Relaxed structures: P63/mmc Er(10-10) on P63/mmc BN(0001)

3 cells of Er(10-10) on 11 of BN(0001), with [1-21-3] along [5-4-10]; the film is strained by +2.1% and −1.1% in the plane and −0.4% along its normal. The learned potential PET-MAD placed the film on the substrate, for up to three pairs of terminations. DFT then relaxed up to 6 Å on each side of the interface, with the rest of the substrate held and the rest of the film rigid, and the same atoms of each slab alone.

The interface (B66Er24N66), relaxed in r2SCAN+rVV10:
156
Lattice="-1.2511 6.5011 0 -8.758 -2.1671 0 0 0 43.2" pbc="T T F"
N -7.49 -1.444 6.82
B -8.741 -0.722 6.821
B -6.239 -0.722 6.821
B -3.737 -0.722 6.821
N -8.742 0.723 6.82
N -6.239 0.723 6.82
N -3.737 0.723 6.82
N -1.235 0.723 6.82
B -7.49 1.445 6.821
B -4.988 1.445 6.821
B -2.486 1.445 6.821
N -7.49 2.89 6.82
N -4.988 2.89 6.82
N -2.486 2.89 6.82
B -8.741 3.612 6.821
B -6.239 3.612 6.821
B -3.737 3.612 6.821
B -1.234 3.612 6.821
N -6.239 5.057 6.82
N -3.737 5.057 6.82
N -1.235 5.057 6.82
B -2.486 5.779 6.821
B -7.516 -1.454 10.144
N -8.768 -0.731 10.144
N -6.265 -0.731 10.144
N -3.763 -0.732 10.144
B -8.768 0.713 10.144
B -6.265 0.713 10.144
B -3.763 0.713 10.144
B -1.261 0.713 10.144
N -7.517 1.436 10.144
N -5.014 1.436 10.144
N -2.512 1.436 10.144
B -7.516 2.88 10.144
B -5.014 2.88 10.144
B -2.512 2.88 10.144
N -8.768 3.603 10.144
N -6.266 3.603 10.144
N -3.763 3.603 10.144
N -1.261 3.603 10.144
B -6.265 5.047 10.144
B -3.763 5.047 10.144
B -1.261 5.047 10.144
N -2.512 5.77 10.144
N -7.507 -1.445 13.512
B -8.758 -0.722 13.512
B -6.256 -0.722 13.512
B -3.753 -0.722 13.512
N -8.758 0.722 13.512
N -6.256 0.722 13.512
N -3.753 0.722 13.512
N -1.251 0.722 13.512
B -7.507 1.445 13.512
B -5.005 1.445 13.512
B -2.502 1.445 13.512
N -7.507 2.889 13.512
N -5.005 2.889 13.512
N -2.502 2.889 13.512
B -8.758 3.612 13.512
B -6.256 3.612 13.512
B -3.753 3.612 13.512
B -1.251 3.612 13.512
N -6.256 5.056 13.512
N -3.753 5.056 13.512
N -1.251 5.056 13.512
B -2.502 5.779 13.512
B -7.507 -1.445 16.748
N -8.758 -0.722 16.748
N -6.256 -0.722 16.748
N -3.753 -0.722 16.748
B -8.758 0.722 16.748
B -6.256 0.722 16.748
B -3.753 0.722 16.748
B -1.251 0.722 16.748
N -7.507 1.445 16.748
N -5.005 1.445 16.748
N -2.502 1.445 16.748
B -7.507 2.889 16.748
B -5.005 2.889 16.748
B -2.502 2.889 16.748
N -8.758 3.612 16.748
N -6.256 3.612 16.748
N -3.753 3.612 16.748
N -1.251 3.612 16.748
B -6.256 5.056 16.748
B -3.753 5.056 16.748
B -1.251 5.056 16.748
N -2.502 5.779 16.748
N -7.499 -1.45 20.041
B -8.749 -0.728 20.026
B -3.747 -0.728 20.047
N -8.75 0.717 20.028
N -3.746 0.718 20.043
N -1.244 0.717 20.023
B -7.498 1.44 20.047
B -4.997 1.439 20.046
B -2.496 1.439 20.026
N -7.499 2.885 20.049
N -4.997 2.885 20.04
N -2.495 2.885 20.024
B -8.749 3.606 20.037
B -3.747 3.607 20.031
B -1.243 3.606 20.021
N -3.746 5.051 20.034
N -1.243 5.051 20.027
B -2.495 5.773 20.027
B -6.247 -0.727 20.054
N -6.247 0.717 20.053
B -6.249 3.608 20.052
N -6.248 5.052 20.053
B -1.179 0.734 23.15
N -8.701 -0.698 23.203
B -8.681 0.751 23.228
N -2.419 1.476 23.235
B -4.957 2.904 23.174
B -2.447 2.928 23.206
N -3.706 3.638 23.232
N -2.431 5.796 23.199
B -7.428 -1.412 23.265
N -7.442 1.454 23.284
N -1.19 3.629 23.272
B -3.691 5.096 23.323
B -1.181 5.083 23.309
B -3.675 0.744 23.388
N -4.936 1.472 23.381
B -7.427 2.889 23.433
N -8.688 3.64 23.372
N -6.178 3.619 23.427
N -6.209 -0.715 23.515
N -3.667 -0.676 23.493
B -6.197 0.734 23.487
B -6.165 5.073 23.834
Er -1.335 1.955 25.684
Er -4.994 3.155 25.661
Er -8.026 4.622 25.782
Er -4.148 -0.118 26.51
Er -2.093 5.101 26.822
Er -7.48 1.422 26.908
Er -3.144 2.449 28.568
Er -8.543 -1.128 28.706
Er -6.448 3.978 28.749
Er -5.807 0.699 29.668
Er -9.209 2.11 29.684
Er -3.747 5.732 29.671
Er -1.454 1.761 31.771
Er -4.791 3.205 31.771
Er -8.127 4.65 31.771
Er -4.167 -0.044 32.839
Er -7.504 1.401 32.839
Er -2.082 5.013 32.839
Er -8.546 -1.125 34.827
Er -3.124 2.487 34.827
Er -6.461 3.931 34.827
Er -5.834 0.687 35.936
Er -9.17 2.132 35.936
Er -3.748 5.743 35.936

The strained slab of P63/mmc Er(10-10) alone (Er24), relaxed in r2SCAN+rVV10:
24
Lattice="-1.2511 6.5011 0 -8.758 -2.1671 0 0 0 24" pbc="T T F"
Er -1.319 1.816 7.009
Er -4.655 3.261 7.009
Er -7.992 4.705 7.009
Er -4.03 0.01 8.081
Er -7.366 1.455 8.081
Er -1.944 5.067 8.081
Er -8.409 -1.074 9.95
Er -2.987 2.538 9.95
Er -6.323 3.983 9.95
Er -5.698 0.732 10.995
Er -9.035 2.177 10.995
Er -3.613 5.789 10.995
Er -1.318 1.814 13.093
Er -4.654 3.259 13.093
Er -7.99 4.704 13.093
Er -4.031 0.01 14.16
Er -7.367 1.455 14.16
Er -1.946 5.066 14.16
Er -8.409 -1.071 16.149
Er -2.988 2.54 16.149
Er -6.324 3.985 16.149
Er -5.697 0.741 17.257
Er -9.033 2.185 17.257
Er -3.612 5.797 17.257
